Relaxed crystal structures

BiCd4O(BO3)3 (Cm), relaxed in r2SCAN:
{"group": "Cm", "cell": {"a": 8.003, "b": 15.795, "c": 3.533, "beta": 99.86}, "sites": [["Bi", "2a", 0.0052, 0, -0.0053], ["Cd", "4b", 0.1482, 0.3854, 0.3417], ["Cd", "4b", 0.272, 0.1814, 0.6478], ["B", "2a", 0.3859, 0, 0.719], ["B", "4b", 0.4583, 0.3012, 0.0948], ["O", "2a", 0.213, 0, 0.5936], ["O", "2a", 0.8183, 0, 0.4242], ["O", "4b", 0.098, 0.1464, 0.0827], ["O", "4b", 0.3008, 0.3229, 0.898], ["O", "4b", 0.4785, 0.2298, 0.3165], ["O", "4b", 0.4696, 0.0763, 0.7789]]}

NdCd4O(BO3)3 (Cm), relaxed in r2SCAN:
{"group": "Cm", "cell": {"a": 7.951, "b": 15.637, "c": 3.601, "beta": 100.27}, "sites": [["Nd", "2a", 0.001, 0, -0.0053], ["Cd", "4b", 0.1452, 0.3865, 0.3416], ["Cd", "4b", 0.2738, 0.1849, 0.6479], ["B", "2a", 0.3809, 0, 0.7151], ["B", "4b", 0.4664, 0.3034, 0.1027], ["O", "2a", 0.2077, 0, 0.5887], ["O", "2a", 0.8164, 0, 0.4216], ["O", "4b", 0.1087, 0.1462, 0.0828], ["O", "4b", 0.3084, 0.328, 0.9105], ["O", "4b", 0.4848, 0.2325, 0.3303], ["O", "4b", 0.4671, 0.0769, 0.7774]]}

LaMg4O(BO3)3 (Cm), relaxed in r2SCAN:
{"group": "Cm", "cell": {"a": 7.69, "b": 15.466, "c": 3.258, "beta": 100.34}, "sites": [["Mg", "4b", 0, 0.116, 0], ["Mg", "4b", 0.1528, 0.3271, 0.3442], ["La", "2a", 0.3378, 0, 0.6501], ["B", "2a", 0.7538, 0, 0.3787], ["B", "4b", 0.3229, 0.1993, 0.7554], ["O", "2a", 0.1293, 0, 0.0583], ["O", "2a", 0.5739, 0, 0.2647], ["O", "4b", 0.1662, 0.162, 0.5613], ["O", "4b", 0.3385, 0.4217, 0.4326], ["O", "4b", 0.3205, 0.2804, 0.9269], ["O", "4b", 0.4802, 0.1547, 0.7769]]}

Ba4LaO(BO3)3 (Cm), relaxed in r2SCAN:
{"group": "Cm", "cell": {"a": 8.843, "b": 17.349, "c": 3.99, "beta": 101.96}, "sites": [["Ba", "4b", 0, 0.1104, 0], ["Ba", "4b", 0.107, 0.3181, 0.3219], ["La", "2a", 0.3662, 0, 0.679], ["B", "2a", 0.7274, 0, 0.3726], ["B", "4b", 0.3051, 0.1902, 0.7455], ["O", "2a", 0.2153, 0, 0.1086], ["O", "2a", 0.5664, 0, 0.298], ["O", "4b", 0.1587, 0.1709, 0.5708], ["O", "4b", 0.3089, 0.4313, 0.411], ["O", "4b", 0.3318, 0.2592, 0.9193], ["O", "4b", 0.427, 0.1392, 0.742]]}

Ca4SmO(BO3)3 (Cm), relaxed in r2SCAN:
{"group": "Cm", "cell": {"a": 8.093, "b": 15.981, "c": 3.574, "beta": 101.35}, "sites": [["Ca", "4b", 0, 0.1129, 0], ["Ca", "4b", 0.1242, 0.3176, 0.331], ["Sm", "2a", 0.3578, 0, 0.6705], ["B", "2a", 0.7355, 0, 0.3736], ["B", "4b", 0.3106, 0.1944, 0.7558], ["O", "2a", 0.1822, 0, 0.0901], ["O", "2a", 0.5618, 0, 0.2762], ["O", "4b", 0.1543, 0.1708, 0.5578], ["O", "4b", 0.3215, 0.4252, 0.4222], ["O", "4b", 0.3273, 0.269, 0.9502], ["O", "4b", 0.4496, 0.1437, 0.7547]]}
